Relaxed surfaces of ZnO (P63mc)

Miller indices refer to the conventional cell with roughly a = 3.2 Å, c = 5.2 Å. A slab's termination, or an adsorbate's site, needn't be the most stable one. Unless it was free, the lattice is the bulk crystal's, which may come from another functional.

A (10-10) slab (6 O and 6 Zn atoms), relaxed in RPBE:
12
Lattice="3.3177 0 0 0 5.3539 0 0 0 20.6442" pbc="T T F"
O 1.659 2.017 6.978
Zn 1.659 0.172 7.342
Zn 0 2.661 7.771
O 0 4.676 7.944
O 0 1.989 9.813
Zn 0 5.329 9.955
Zn 1.659 2.652 10.689
O 1.659 4.666 10.831
O 1.659 1.999 12.7
Zn 1.659 5.338 12.873
Zn 0 2.849 13.302
O 0 4.694 13.666

A (10-10) slab with H added as an adsorbate (1 H, 12 O and 12 Zn atoms), relaxed in RPBE with the first 12 atoms held:
25
Lattice="3.3177 5.3539 0 -3.3177 5.3539 0 0 0 20.6442" pbc="T T F"
O -1.659 7.371 5.728
O 1.659 7.371 5.728
Zn -1.659 5.525 6.092
Zn 1.659 5.525 6.092
Zn 0 2.661 6.521
Zn 0 8.015 6.521
O 0 4.676 6.694
O 0 10.029 6.694
O 0 1.989 8.563
O 0 7.343 8.563
Zn 0 5.329 8.705
Zn 0 10.683 8.705
Zn -1.66 7.982 9.46
Zn 1.661 7.982 9.46
O -1.666 4.657 9.63
O 1.666 4.657 9.63
Zn -1.565 5.34 11.537
Zn 1.567 5.34 11.537
O -1.685 7.346 11.501
O 1.687 7.346 11.501
Zn 0.001 2.85 12.197
Zn 0.001 7.956 12.255
O 0.001 4.725 12.546
O 0.001 9.992 12.518
H 0.001 10.251 13.459
